Relaxed point defects in YCuO2 (R-3m)

Each is one defect in a periodic cell, named by the atoms that it adds and removes. Nearby atoms may have rearranged, and its site needn't be the most stable one. Unless it was free, the lattice is the bulk crystal's, which may come from another functional.

O in place of one Cu atom (Cu15O33Y16, charge -2, atomic moments summing to 1 μB), loosely relaxed in r2SCAN:
64
Lattice="7.0656 -4.0793 -5.6668 0 8.1586 -5.6668 7.0656 4.0793 5.6668" pbc="T T T"
Cu 7.064 6.015 -8.6
Cu 7.068 0.185 -8.397
Cu 5.507 3.077 -8.446
Cu 8.625 3.074 -8.448
O 7.064 6.09 -6.791
O 7.065 0.151 -6.568
O 5.406 3.073 -6.632
O 8.72 3.07 -6.633
O 3.519 6.205 -6.598
O 10.604 6.204 -6.598
Y 1.754 5.139 -5.659
Y 12.373 5.14 -5.654
Y 5.374 5.12 -5.602
Y 8.754 5.116 -5.604
Y 3.537 8.209 -5.482
Y 10.594 8.208 -5.481
Y 7.068 2.059 -5.11
O 7.063 -2.042 -4.745
O 5.059 1.04 -4.677
O 9.08 1.042 -4.676
O 3.515 4.071 -4.719
O 10.613 4.07 -4.715
O 5.424 7.24 -4.729
O 8.708 7.233 -4.732
O 7.065 4.184 -4.574
O 1.672 7.169 -4.607
O 12.462 7.172 -4.605
Cu 3.48 3.991 -2.911
Cu 10.649 3.992 -2.907
Cu 5.495 7.326 -2.916
Cu 8.637 7.32 -2.918
Cu 7.064 10.032 -2.922
O 7.069 0.973 -2.834
Cu 1.97 1.115 -2.832
Cu 5.084 1.056 -2.834
Cu 9.054 1.06 -2.834
Cu 12.166 1.112 -2.836
Cu 3.554 -1.899 -2.74
Cu 10.582 -1.901 -2.741
O 3.562 4.063 -1.108
O 10.568 4.067 -1.103
O 5.389 7.229 -1.096
O 8.74 7.227 -1.098
O 7.062 10.198 -1.098
O 1.826 1.047 -1.019
O 12.301 1.046 -1.021
O 5.06 1.137 -0.994
O 9.075 1.138 -0.993
O 7.07 4.146 -0.82
Y 7.068 0.132 -0.53
Y 3.536 6.176 -0.224
Y 10.597 6.177 -0.222
Y 1.783 3.124 -0.023
Y 5.325 3.134 0.029
Y 8.811 3.133 0.036
Y 12.348 3.123 -0.026
Y 7.067 6.136 0.043
O 7.065 1.941 0.924
O 5.208 5.215 1.017
O 8.931 5.219 1.022
O 3.491 2.141 1.118
O 10.647 2.14 1.12
O 7.068 8.239 1.108
Y 7.065 4.115 5.551

Y in place of one O atom (Cu16O31Y17, charge +1), loosely relaxed in r2SCAN:
64
Lattice="7.0656 -4.0793 -5.6668 0 8.1586 -5.6668 7.0656 4.0793 5.6668" pbc="T T T"
Cu 7.076 0.042 -8.502
Cu 7.062 6.01 -8.51
O 7.072 -0.042 -6.693
O 8.714 3.076 -6.659
O 7.062 6.029 -6.683
O 5.435 3.084 -6.645
O 3.605 6.204 -6.646
O 10.532 6.197 -6.645
Y 7.066 1.936 -5.656
Y 5.235 5.086 -5.712
Y 8.891 5.085 -5.713
Y 3.526 8.162 -5.513
Y 10.607 8.162 -5.483
O 3.445 4.023 -4.784
O 10.68 4.026 -4.784
O 7.071 -2.074 -4.659
O 5.226 0.995 -4.696
O 8.907 0.994 -4.687
O 1.708 7.066 -4.674
O 12.437 7.066 -4.675
O 5.538 7.012 -4.383
O 8.558 6.987 -4.387
Cu 7.067 3.574 -3.156
Cu 3.513 4.018 -2.961
Cu 10.62 4.025 -2.962
Cu 5.309 1.095 -2.876
Cu 8.825 1.088 -2.865
Cu 1.889 0.974 -2.821
Cu 12.244 0.964 -2.815
Cu 1.908 7.239 -2.838
Cu 12.189 7.271 -2.831
Cu 4.414 7.58 -2.771
Cu 9.7 7.57 -2.771
Cu 10.594 9.94 -2.825
Cu 3.551 9.995 -2.82
Y 7.057 6.309 -2.742
O 7.064 4.331 -1.184
O 5.539 7.022 -1.175
O 8.557 7.011 -1.172
O 7.066 10.196 -1.166
O 3.516 4.051 -1.144
O 10.621 4.051 -1.148
O 1.835 0.973 -1.004
O 5.267 0.96 -1.049
O 8.867 0.956 -1.038
O 12.292 0.969 -0.998
Y 5.302 3.076 -0.154
Y 3.534 6.097 -0.154
Y 10.602 6.104 -0.177
Y 8.814 9.172 -0.153
Y 7.066 -0.014 -0.11
Y 8.84 3.075 -0.147
Y 5.327 9.179 -0.127
Y 1.791 3.026 -0.015
Y 12.344 3.027 -0.017
Y 7.066 6.092 0.435
O 7.066 2.078 0.868
O 3.592 2.108 1.012
O 10.553 2.118 1.005
O 5.199 5.042 1.028
O 8.936 5.05 1.022
O 7.072 8.247 1.018
Cu 7.07 2.064 2.687
Y 7.065 4.048 5.614

Y in place of one O atom (Cu16O31Y17, charge +3), loosely relaxed in r2SCAN:
64
Lattice="7.0656 -4.0793 -5.6668 0 8.1586 -5.6668 7.0656 4.0793 5.6668" pbc="T T T"
Cu 7.068 0.014 -8.483
Cu 7.068 6.034 -8.455
O 7.069 -0.079 -6.683
O 5.34 3.08 -6.696
O 8.787 3.079 -6.702
O 3.565 6.119 -6.715
O 10.568 6.121 -6.717
O 7.064 6.024 -6.621
Y 7.066 1.925 -5.747
Y 5.222 5.079 -5.69
Y 8.908 5.08 -5.695
O 5.273 1.006 -4.704
O 8.859 1.013 -4.698
O 3.456 4.028 -4.735
O 10.671 4.031 -4.735
O 1.791 7.095 -4.655
O 7.069 -2.077 -4.606
O 12.344 7.097 -4.65
O 5.462 7.048 -4.407
O 8.668 7.051 -4.409
Cu 7.065 3.612 -3.264
Cu 5.396 1.121 -2.896
Cu 8.735 1.122 -2.89
Cu 3.501 4.032 -2.916
Cu 10.63 4.033 -2.916
Cu 3.588 10.044 -2.867
Cu 10.547 10.044 -2.863
Cu 1.835 0.941 -2.815
Cu 12.293 0.939 -2.818
Cu 1.899 7.189 -2.847
Cu 12.232 7.189 -2.842
Cu 4.468 7.571 -2.796
Cu 9.661 7.572 -2.797
Y 7.066 6.317 -2.685
O 7.067 4.386 -1.236
O 5.485 7.059 -1.171
O 8.648 7.059 -1.171
O 5.3 0.976 -1.083
O 8.826 0.978 -1.075
O 3.503 4.055 -1.102
O 10.626 4.052 -1.103
O 7.066 10.199 -1.118
O 1.798 0.973 -1.006
O 12.327 0.97 -1.008
Y 5.312 3.078 -0.172
Y 8.819 3.078 -0.165
Y 7.063 0.009 -0.08
Y 3.533 6.077 -0.069
Y 10.597 6.075 -0.068
Y 5.328 9.173 -0.073
Y 8.804 9.172 -0.075
Y 3.543 -0.002 -0.009
Y 10.587 -0.001 -0.004
Y 1.781 3.017 0.02
Y 12.354 3.015 0.016
Y 7.065 12.222 -0.008
Y 7.064 6.084 0.445
O 7.061 2.1 0.893
O 3.616 2.03 0.989
O 10.525 2.034 0.995
O 5.224 5.019 1.033
O 8.902 5.022 1.036
O 7.066 8.226 1.041
Cu 7.066 2.093 2.723

Y in place of one O atom (Cu16O31Y17, charge +5), loosely relaxed in r2SCAN:
64
Lattice="7.0656 -4.0793 -5.6668 0 8.1586 -5.6668 7.0656 4.0793 5.6668" pbc="T T T"
Cu 7.069 6.045 -8.47
O 3.486 6.154 -6.763
O 10.644 6.156 -6.764
O 7.066 -0.088 -6.706
O 5.349 3.099 -6.691
O 8.778 3.101 -6.693
O 7.066 6.035 -6.637
Y 7.066 1.881 -5.878
Y 5.147 5.155 -5.864
Y 8.984 5.157 -5.863
O 5.335 1.057 -4.683
O 8.801 1.06 -4.683
O 3.507 4.083 -4.742
O 10.623 4.085 -4.742
O 7.069 -2.053 -4.612
O 1.789 7.111 -4.649
O 12.343 7.111 -4.649
O 5.493 6.947 -4.399
O 8.639 6.949 -4.399
Cu 5.451 1.106 -2.88
Cu 8.681 1.108 -2.879
Cu 3.499 4.095 -2.915
Cu 10.633 4.095 -2.915
Cu 3.635 10.036 -2.898
Cu 10.494 10.038 -2.897
Cu 1.792 0.972 -2.823
Cu 12.338 0.972 -2.825
Cu 1.895 7.205 -2.845
Cu 12.235 7.203 -2.844
Cu 4.461 7.509 -2.826
Cu 9.667 7.511 -2.825
Y 7.066 6.341 -2.678
Cu 7.064 2.94 -2.586
O 7.064 4.394 -1.397
O 5.494 7.064 -1.175
O 8.638 7.065 -1.171
O 5.305 0.962 -1.07
O 8.823 0.965 -1.068
O 3.489 4.086 -1.093
O 10.642 4.085 -1.094
O 7.065 10.212 -1.114
O 1.781 1 -1.015
O 12.346 0.999 -1.016
Y 5.256 3.081 -0.099
Y 8.875 3.081 -0.098
Y 5.351 9.179 -0.057
Y 8.779 9.18 -0.056
Y 3.489 0.018 -0.032
Y 7.066 0.004 -0.033
Y 10.64 0.019 -0.03
Y 1.778 3.024 0.017
Y 12.357 3.022 0.016
Y 3.536 6.102 -0.049
Y 10.596 6.099 -0.047
Y 7.064 12.233 -0.006
Y 7.064 6.106 0.437
O 7.065 2.119 0.892
O 3.597 2.027 0.97
O 10.539 2.031 0.973
O 5.238 5.041 1.026
O 8.89 5.042 1.027
O 7.065 8.213 1.038
Cu 7.068 2.112 2.727
Cu 7.065 8.138 2.834

Y in place of one O atom (Cu16O31Y17, charge -1), loosely relaxed in r2SCAN:
64
Lattice="7.0656 -4.0793 -5.6668 0 8.1586 -5.6668 7.0656 4.0793 5.6668" pbc="T T T"
Cu 7.067 0.049 -8.523
Cu 7.068 6.026 -8.535
O 7.066 -0.024 -6.711
O 7.065 6.062 -6.72
O 5.476 3.048 -6.611
O 8.656 3.045 -6.612
O 3.595 6.329 -6.627
O 10.535 6.326 -6.626
Y 5.2 5.104 -5.841
Y 8.93 5.103 -5.84
Y 7.065 1.934 -5.615
Y 3.493 8.191 -5.438
Y 10.634 8.19 -5.437
O 3.441 4.046 -4.824
O 10.689 4.044 -4.824
O 7.068 -2.043 -4.675
O 5.193 0.978 -4.669
O 8.939 0.98 -4.669
O 1.664 7.047 -4.679
O 12.464 7.046 -4.68
O 5.615 6.883 -4.388
O 8.516 6.882 -4.386
Cu 7.066 3.36 -3.065
Cu 3.527 4.043 -3.001
Cu 10.606 4.044 -3.001
Cu 1.88 0.999 -2.81
Cu 12.25 0.995 -2.81
Cu 5.343 1.122 -2.846
Cu 8.788 1.124 -2.845
Cu 2.182 7.479 -2.821
Cu 11.95 7.475 -2.82
Cu 4.559 7.558 -2.778
Cu 9.571 7.557 -2.777
Cu 3.475 9.657 -2.815
Cu 10.655 9.658 -2.814
Y 7.066 6.13 -2.734
O 3.526 4.075 -1.184
O 10.607 4.075 -1.184
O 5.608 6.93 -1.154
O 8.522 6.93 -1.152
O 7.064 10.222 -1.179
O 7.066 4.291 -1.145
O 1.819 0.99 -0.994
O 5.286 0.959 -1.012
O 8.842 0.964 -1.01
O 12.305 0.988 -0.994
Y 3.525 6.128 -0.209
Y 10.609 6.13 -0.209
Y 5.302 9.215 -0.193
Y 8.829 9.218 -0.194
Y 5.283 3.081 -0.122
Y 8.85 3.083 -0.118
Y 7.067 -0.032 -0.048
Y 1.804 3.044 -0.03
Y 12.329 3.043 -0.03
Y 7.065 12.205 -0.003
Y 7.064 6.118 0.446
O 7.064 2.077 0.884
O 3.57 2.197 0.993
O 10.564 2.196 0.993
O 5.181 5.063 1.036
O 8.951 5.067 1.036
O 7.066 8.279 0.997
Cu 7.067 2.054 2.689

Y in place of one O atom (Cu16O31Y17, charge -3), loosely relaxed in r2SCAN:
64
Lattice="7.0656 -4.0793 -5.6668 0 8.1586 -5.6668 7.0656 4.0793 5.6668" pbc="T T T"
Cu 7.065 0.031 -8.507
Cu 7.068 6.013 -8.544
O 7.065 -0.039 -6.694
O 7.065 6.043 -6.733
O 5.498 3.034 -6.574
O 8.633 3.031 -6.579
O 3.588 6.285 -6.597
O 10.541 6.283 -6.6
Y 5.237 5.081 -5.788
Y 8.894 5.079 -5.791
Y 7.066 1.901 -5.478
Y 3.52 8.172 -5.414
Y 10.608 8.168 -5.415
O 3.441 4.027 -4.823
O 10.691 4.025 -4.825
O 7.067 -2.068 -4.682
O 5.131 0.93 -4.676
O 9.002 0.933 -4.677
O 1.633 7.017 -4.664
O 12.496 7.016 -4.664
O 5.6 6.961 -4.409
O 8.534 6.959 -4.41
Cu 7.065 3.513 -3.119
Cu 3.556 4.045 -3.011
Cu 10.58 4.046 -3.013
Cu 1.837 0.955 -2.82
Cu 12.291 0.953 -2.82
Cu 5.868 1.368 -2.822
Cu 8.263 1.366 -2.825
Y 7.067 6.246 -2.791
Cu 2.148 7.48 -2.797
Cu 11.983 7.478 -2.794
Cu 3.445 9.667 -2.808
Cu 10.685 9.669 -2.807
Cu 4.52 7.554 -2.748
Cu 9.611 7.555 -2.745
O 3.524 4.059 -1.204
O 10.609 4.061 -1.206
O 7.065 4.404 -1.162
O 7.066 10.198 -1.213
O 5.588 6.979 -1.145
O 8.543 6.979 -1.141
O 5.167 0.889 -0.964
O 8.962 0.888 -0.968
O 1.815 0.97 -0.999
O 12.309 0.967 -1
Y 7.066 0.004 -0.19
Y 5.296 3.033 -0.228
Y 8.837 3.033 -0.231
Y 3.492 6.089 -0.177
Y 10.64 6.089 -0.173
Y 5.3 9.2 -0.187
Y 8.83 9.2 -0.186
Y 1.812 3.046 -0.011
Y 12.32 3.045 -0.011
Y 7.064 12.187 -0.02
Y 7.064 6.085 0.402
O 7.067 2.092 0.83
O 3.581 2.198 0.997
O 10.551 2.195 0.995
O 5.194 5.023 1.023
O 8.935 5.023 1.024
O 7.065 8.26 1.009
Cu 7.069 2.062 2.645

Y in place of one O atom (Cu16O31Y17, charge +2, atomic moments summing to 0.8 μB), relaxed in r2SCAN:
64
Lattice="7.0656 -4.0793 -5.6668 0 8.1586 -5.6668 7.0656 4.0793 5.6668" pbc="T T T"
Cu 7.054 6.02 -8.49
O 7.088 -0.059 -6.683
O 5.426 3.089 -6.655
O 8.783 3.064 -6.701
O 7.054 6.024 -6.658
O 3.591 6.172 -6.675
O 10.559 6.158 -6.67
Y 7.072 1.928 -5.693
Y 5.221 5.08 -5.699
Y 8.893 5.083 -5.706
Y 3.543 8.163 -5.641
Y 10.604 8.164 -5.508
O 3.441 4.013 -4.771
O 10.665 4.029 -4.759
O 5.245 1.005 -4.719
O 8.893 0.994 -4.674
O 1.772 7.084 -4.664
O 12.43 7.075 -4.663
O 7.075 -2.08 -4.641
O 8.541 6.985 -4.388
O 5.454 7.067 -4.4
Cu 7.069 3.627 -3.2
Cu 5.331 1.101 -2.906
Cu 8.821 1.065 -2.856
Cu 3.494 4.009 -2.945
Cu 10.624 4.03 -2.943
Cu 1.874 7.175 -2.852
Cu 12.26 0.941 -2.804
Cu 1.882 0.969 -2.832
Cu 0.029 4.114 -2.821
Cu 12.184 7.249 -2.828
Cu 4.418 7.6 -2.786
Cu 9.687 7.581 -2.776
Cu 10.567 9.971 -2.845
Cu 3.581 10.084 -2.825
Y 7.04 6.339 -2.721
O 7.054 4.355 -1.202
O 8.543 7.015 -1.167
O 5.465 7.056 -1.17
O 5.287 0.978 -1.085
O 10.623 4.048 -1.135
O 3.511 4.052 -1.126
O 7.065 10.191 -1.146
O 8.862 0.946 -1.033
O 1.822 0.981 -1.019
O 12.304 0.959 -0.991
Y 5.318 3.082 -0.168
Y 8.838 3.074 -0.155
Y 10.602 6.095 -0.172
Y 7.063 -0.002 -0.111
Y 3.544 6.078 -0.085
Y 5.335 9.179 -0.07
Y 8.811 9.161 -0.145
Y 1.794 3.016 0.01
Y 12.345 3.02 -0.01
Y 7.079 6.089 0.448
O 7.065 2.081 0.879
O 3.614 2.052 1.025
O 10.545 2.105 0.993
O 5.222 5.027 1.04
O 8.93 5.045 1.015
O 7.08 8.234 1.034
Cu 7.074 2.074 2.703
Y 7.069 4.055 5.622

Y in place of one O atom (Cu16O31Y17, charge +4, atomic moments summing to 0.6 μB), loosely relaxed in r2SCAN:
64
Lattice="7.0656 -4.0793 -5.6668 0 8.1586 -5.6668 7.0656 4.0793 5.6668" pbc="T T T"
Cu 7.066 0.007 -8.487
Cu 7.069 6.041 -8.47
O 7.067 -0.065 -6.688
O 5.345 3.083 -6.696
O 8.783 3.083 -6.7
O 3.534 6.131 -6.737
O 10.597 6.133 -6.74
O 7.065 6.035 -6.639
Y 7.066 1.911 -5.789
Y 5.193 5.111 -5.788
Y 8.939 5.113 -5.79
O 5.296 1.026 -4.694
O 8.839 1.029 -4.693
O 3.482 4.059 -4.746
O 10.646 4.061 -4.745
O 1.8 7.103 -4.656
O 12.333 7.104 -4.654
O 7.069 -2.06 -4.616
O 5.484 6.985 -4.41
O 8.647 6.988 -4.411
Cu 5.472 1.163 -2.888
Cu 8.659 1.164 -2.886
Cu 7.064 3.269 -2.879
Cu 3.511 4.066 -2.921
Cu 10.621 4.067 -2.92
Cu 3.605 10.029 -2.883
Cu 10.525 10.03 -2.879
Cu 1.799 0.956 -2.818
Cu 12.33 0.955 -2.819
Cu 1.907 7.195 -2.848
Cu 12.224 7.193 -2.846
Cu 4.48 7.526 -2.812
Cu 9.648 7.528 -2.812
Y 7.066 6.287 -2.696
O 7.068 4.386 -1.281
O 5.503 7.055 -1.179
O 8.63 7.056 -1.177
O 5.31 0.976 -1.078
O 8.817 0.977 -1.075
O 3.503 4.072 -1.102
O 10.627 4.07 -1.102
O 7.065 10.212 -1.109
O 1.788 0.984 -1.008
O 12.34 0.982 -1.009
Y 7.065 0.01 -0.058
Y 5.284 3.073 -0.128
Y 8.848 3.072 -0.125
Y 3.535 6.088 -0.057
Y 10.597 6.085 -0.056
Y 5.341 9.175 -0.068
Y 8.789 9.176 -0.068
Y 3.518 0.014 -0.029
Y 10.61 0.015 -0.026
Y 1.78 3.024 0.01
Y 12.354 3.022 0.009
Y 7.065 12.227 0.003
Y 7.064 6.098 0.445
O 7.064 2.107 0.901
O 3.602 2.027 0.98
O 10.534 2.029 0.984
O 5.231 5.031 1.032
O 8.897 5.033 1.033
O 7.065 8.226 1.042
Cu 7.067 2.112 2.733

Y in place of one O atom (Cu16O31Y17, charge -2, atomic moments summing to 0.7 μB), loosely relaxed in r2SCAN:
64
Lattice="7.0656 -4.0793 -5.6668 0 8.1586 -5.6668 7.0656 4.0793 5.6668" pbc="T T T"
Cu 7.066 0.047 -8.519
Cu 7.068 6.031 -8.542
O 7.066 -0.03 -6.706
O 7.065 6.06 -6.729
O 5.486 3.043 -6.59
O 8.644 3.039 -6.594
O 3.593 6.309 -6.618
O 10.536 6.307 -6.62
Y 5.221 5.097 -5.822
Y 8.909 5.095 -5.825
Y 7.065 1.921 -5.545
Y 3.512 8.18 -5.43
Y 10.615 8.179 -5.431
O 3.443 4.044 -4.823
O 10.688 4.044 -4.825
O 7.068 -2.053 -4.682
O 5.174 0.945 -4.675
O 8.957 0.948 -4.675
O 1.654 7.033 -4.675
O 12.474 7.032 -4.676
O 5.604 6.915 -4.395
O 8.53 6.914 -4.396
Cu 7.065 3.386 -3.048
Cu 3.537 4.065 -3.005
Cu 10.6 4.067 -3.006
Cu 1.848 0.968 -2.815
Cu 12.28 0.966 -2.817
Cu 5.719 1.247 -2.841
Cu 8.414 1.246 -2.841
Y 7.067 6.176 -2.759
Cu 2.155 7.474 -2.813
Cu 11.976 7.471 -2.81
Cu 3.461 9.656 -2.819
Cu 10.669 9.657 -2.818
Cu 4.531 7.548 -2.745
Cu 9.599 7.549 -2.744
O 3.523 4.077 -1.193
O 10.61 4.077 -1.194
O 7.065 10.214 -1.197
O 7.066 4.363 -1.147
O 5.598 6.953 -1.148
O 8.533 6.954 -1.146
O 5.247 0.916 -0.99
O 8.88 0.921 -0.987
O 1.82 0.975 -0.998
O 12.304 0.973 -1
Y 5.288 3.057 -0.184
Y 8.845 3.059 -0.181
Y 3.501 6.108 -0.175
Y 10.631 6.108 -0.173
Y 5.302 9.207 -0.198
Y 8.829 9.208 -0.196
Y 7.066 -0.018 -0.089
Y 1.807 3.043 -0.026
Y 12.325 3.042 -0.027
Y 7.063 12.196 -0.01
Y 7.064 6.104 0.427
O 7.065 2.099 0.857
O 3.58 2.196 0.986
O 10.554 2.194 0.986
O 5.187 5.04 1.029
O 8.943 5.042 1.031
O 7.065 8.276 1
Cu 7.068 2.075 2.666

Y in place of one O atom (Cu16O31Y17, charge -4, atomic moments summing to 0.7 μB), loosely relaxed in r2SCAN:
64
Lattice="7.0656 -4.0793 -5.6668 0 8.1586 -5.6668 7.0656 4.0793 5.6668" pbc="T T T"
Cu 7.066 0.076 -8.508
Cu 7.067 5.972 -8.545
O 7.066 0.004 -6.707
O 7.065 6.016 -6.72
O 5.512 3.033 -6.586
O 8.618 3.029 -6.589
O 3.582 6.308 -6.598
O 10.547 6.307 -6.602
Y 5.19 5.07 -5.769
Y 8.941 5.067 -5.77
Y 7.065 1.918 -5.465
Y 3.53 8.185 -5.412
Y 10.598 8.184 -5.411
O 3.426 4.021 -4.815
O 10.705 4.02 -4.82
O 7.067 -2.053 -4.692
O 5.17 0.89 -4.694
O 8.96 0.891 -4.695
O 1.654 7.032 -4.641
O 12.472 7.03 -4.641
O 5.603 6.95 -4.394
O 8.533 6.95 -4.395
Cu 7.068 3.483 -3.065
Cu 4.608 3.824 -3.077
Cu 9.526 3.827 -3.076
Cu 1.852 0.917 -2.813
Cu 12.275 0.914 -2.816
Cu 5.625 1.503 -2.841
Cu 8.515 1.497 -2.843
Cu 2.168 7.534 -2.783
Cu 11.964 7.533 -2.781
Cu 3.472 9.693 -2.823
Cu 10.658 9.693 -2.821
Y 7.067 6.16 -2.745
Cu 4.55 7.58 -2.733
Cu 9.58 7.581 -2.73
O 3.529 4.086 -1.279
O 10.603 4.088 -1.28
O 7.065 10.207 -1.191
O 5.605 6.964 -1.141
O 8.524 6.964 -1.138
O 1.817 0.94 -0.999
O 5.236 0.874 -0.987
O 8.894 0.88 -0.988
O 12.306 0.938 -1.002
O 7.066 4.416 -0.989
Y 5.296 3.082 -0.281
Y 8.837 3.085 -0.279
Y 3.495 6.093 -0.185
Y 10.638 6.092 -0.182
Y 7.067 -0.025 -0.109
Y 1.844 3.06 -0.115
Y 12.288 3.059 -0.114
Y 5.28 9.187 -0.149
Y 8.85 9.188 -0.146
Y 7.063 12.189 0.018
Y 7.064 6.097 0.467
O 7.066 2.081 0.845
O 3.57 2.199 0.962
O 10.562 2.198 0.963
O 5.166 5.047 1.039
O 8.964 5.05 1.042
O 7.065 8.288 1.02
Cu 7.067 2.072 2.661

Y in place of one Cu atom (Cu15O32Y17, charge +2), loosely relaxed in r2SCAN:
64
Lattice="7.0656 -4.0793 -5.6668 0 8.1586 -5.6668 7.0656 4.0793 5.6668" pbc="T T T"
Cu 7.11 0.1 -8.455
O 8.774 2.947 -6.708
O 3.529 6.107 -6.704
O 6.997 6.143 -6.745
O 10.641 6.145 -6.744
O 7.057 0.057 -6.647
O 5.325 3.024 -6.642
Y 8.83 5.062 -6.031
Y 10.57 1.992 -5.659
Y 5.276 5.067 -5.698
Y 14.114 8.124 -5.655
Y 3.516 8.139 -5.603
Y 7.045 8.128 -5.635
Y 10.595 8.119 -5.624
Y 7.055 2.031 -5.506
O 7.024 -2.051 -4.694
O 3.467 4.042 -4.714
O 10.502 4.099 -4.712
O 1.741 7.048 -4.662
O 5.235 0.96 -4.641
O 8.845 0.983 -4.585
O 7.167 4.235 -4.582
O 5.315 7.059 -4.561
O 12.347 7.09 -4.604
O 8.758 6.912 -4.483
Cu 7 -1.99 -2.889
Cu 3.411 4.087 -2.897
Cu 10.548 4.072 -2.906
Cu 1.728 6.966 -2.854
Cu 5.239 0.89 -2.831
Cu 8.875 0.904 -2.774
Cu 12.257 0.875 -2.813
Cu 1.826 0.968 -2.777
Y 7.774 5.356 -2.838
Cu 5.289 7.082 -2.759
Cu 12.264 7.13 -2.792
Cu 9.356 7.719 -2.821
Cu 10.532 10.055 -2.839
O 8.695 6.946 -1.166
O 3.489 4.084 -1.085
O 10.526 4.061 -1.102
O 7.142 4.244 -1.099
O 7.021 10.174 -1.064
O 5.289 0.926 -1.021
O 8.819 0.944 -0.956
O 1.769 0.974 -0.972
O 12.315 0.954 -1.006
O 5.358 7.061 -0.956
Y 5.295 3.047 -0.175
Y 12.355 3.039 -0.069
Y 8.795 9.153 -0.075
Y 1.756 3.045 -0.007
Y 8.812 3.024 0.018
Y 10.589 6.082 -0.006
Y 5.291 9.16 -0.003
Y 7.03 6.09 0.362
O 10.589 2.029 1.025
O 3.585 2.066 0.966
O 7.014 2.055 0.969
O 5.229 4.983 1.041
O 8.882 5.042 1.08
O 7.074 8.206 1.064
Cu 7.051 2.026 2.788
Cu 3.605 2.132 2.775

Y in place of one Cu atom (Cu15O32Y17, charge +1, atomic moments summing to 0.8 μB), relaxed in r2SCAN:
64
Lattice="7.0656 -4.0793 -5.6668 0 8.1586 -5.6668 7.0656 4.0793 5.6668" pbc="T T T"
O 6.984 6.143 -6.752
O 7.079 0.064 -6.669
O 8.779 2.939 -6.72
O 3.58 6.187 -6.678
O 10.629 6.179 -6.71
O 5.353 3.024 -6.619
Y 8.819 5.069 -6.019
Y 8.823 -1.028 -5.67
Y 10.568 1.991 -5.657
Y 5.265 5.067 -5.701
Y 14.111 8.122 -5.658
Y 3.519 8.14 -5.58
Y 7.052 8.116 -5.616
Y 7.052 2.04 -5.5
Y 10.593 8.13 -5.472
O 7.026 -2.042 -4.7
O 5.224 0.965 -4.653
O 3.429 4.04 -4.745
O 10.512 4.094 -4.732
O 1.736 7.021 -4.684
O 8.851 0.982 -4.564
O 7.155 4.208 -4.583
O 12.402 7.072 -4.597
O 8.667 6.817 -4.458
O 5.32 7.062 -4.535
Cu 6.979 -1.984 -2.895
Cu 3.374 4.088 -2.92
Cu 10.543 4.087 -2.93
Cu 1.737 6.937 -2.871
Cu 5.231 0.891 -2.837
Cu 12.232 0.857 -2.796
Cu 1.84 0.977 -2.774
Cu 0.099 4.186 -2.814
Y 7.749 5.399 -2.843
Cu 12.125 7.227 -2.777
Cu 9.558 7.677 -2.782
Cu 10.572 9.942 -2.841
Cu 8.9 0.884 -2.748
Cu 5.269 7.094 -2.737
O 8.606 6.839 -1.192
O 3.488 4.084 -1.102
O 10.527 4.065 -1.13
O 7.117 4.226 -1.094
O 7.005 10.191 -1.088
O 5.288 0.926 -1.021
O 12.296 0.939 -0.986
O 1.778 0.984 -0.967
O 8.839 0.913 -0.925
O 5.346 7.063 -0.937
Y 5.303 3.05 -0.182
Y 8.815 9.15 -0.207
Y 12.354 3.043 -0.094
Y 10.576 6.09 -0.06
Y 8.82 3.025 0.008
Y 5.298 9.176 0.002
Y 7.041 6.085 0.37
O 3.583 2.088 0.99
O 7.015 2.056 0.951
O 10.615 2.118 0.996
O 7.111 8.221 1.034
O 5.217 4.978 1.053
O 8.896 5.038 1.084
Cu 7.032 2.046 2.768
Cu 3.6 2.168 2.805

Cu in place of one O atom (Cu17O31Y16, charge +1), loosely relaxed in r2SCAN:
64
Lattice="7.0656 -4.0793 -5.6668 0 8.1586 -5.6668 7.0656 4.0793 5.6668" pbc="T T T"
Cu 5.375 3.106 -8.504
Cu 8.758 3.111 -8.484
Cu 7.065 6.018 -8.482
O 7.08 -0.032 -6.709
O 5.356 3.09 -6.679
O 8.766 3.109 -6.655
O 7.076 6.029 -6.653
O 3.514 6.142 -6.71
O 10.614 6.122 -6.706
Y 7.074 1.952 -5.744
Y 5.227 5.145 -5.743
Y 8.913 5.143 -5.696
O 5.287 0.984 -4.699
O 8.842 1.018 -4.685
O 3.498 4.08 -4.694
O 10.634 4.076 -4.677
O 5.302 7.147 -4.687
O 12.368 7.139 -4.652
O 8.852 7.166 -4.681
O 7.065 -2.037 -4.631
O 1.771 7.134 -4.633
Cu 6.04 3.49 -3.395
Cu 3.549 -2.031 -2.854
Cu 5.312 1.115 -2.889
Cu 8.818 1.083 -2.866
Cu 3.625 4.039 -2.885
Cu 10.453 4.103 -2.873
Cu 8.791 6.994 -2.875
Cu 5.333 7.108 -2.868
Cu 1.774 1.031 -2.839
Cu 7.937 4.557 -2.811
O 5.299 1.019 -1.079
O 3.532 4.074 -1.076
O 10.581 4.072 -1.066
O 5.31 7.135 -1.052
O 8.822 7.126 -1.067
O 1.77 1.024 -1.024
O 8.835 1.031 -1.049
O 12.383 1.01 -1.05
O 7.117 4.101 -1.039
O 7.067 10.212 -1.047
Y 5.335 3.077 -0.063
Y 0.009 0.002 -0.001
Y 3.529 0.025 0.01
Y 7.071 -0.001 -0.039
Y 10.616 0.02 -0.034
Y 1.79 3.041 0.019
Y 12.361 3.027 -0.034
Y 8.824 3.058 0.014
Y 3.539 6.119 -0.039
Y 7.063 6.106 0.004
Y 10.597 6.116 -0.044
Y 5.327 9.177 -0.028
Y 8.808 9.188 -0.033
O 7.055 2.016 0.995
O 10.617 2.035 1.007
O 3.572 2.057 1.003
O 5.279 5.098 0.993
O 8.865 5.117 1.016
O 7.077 8.169 1.006
Cu 3.567 2.045 2.813
Cu 7.045 2.052 2.807
Cu 5.312 5.077 2.804
Cu 7.086 8.148 2.813
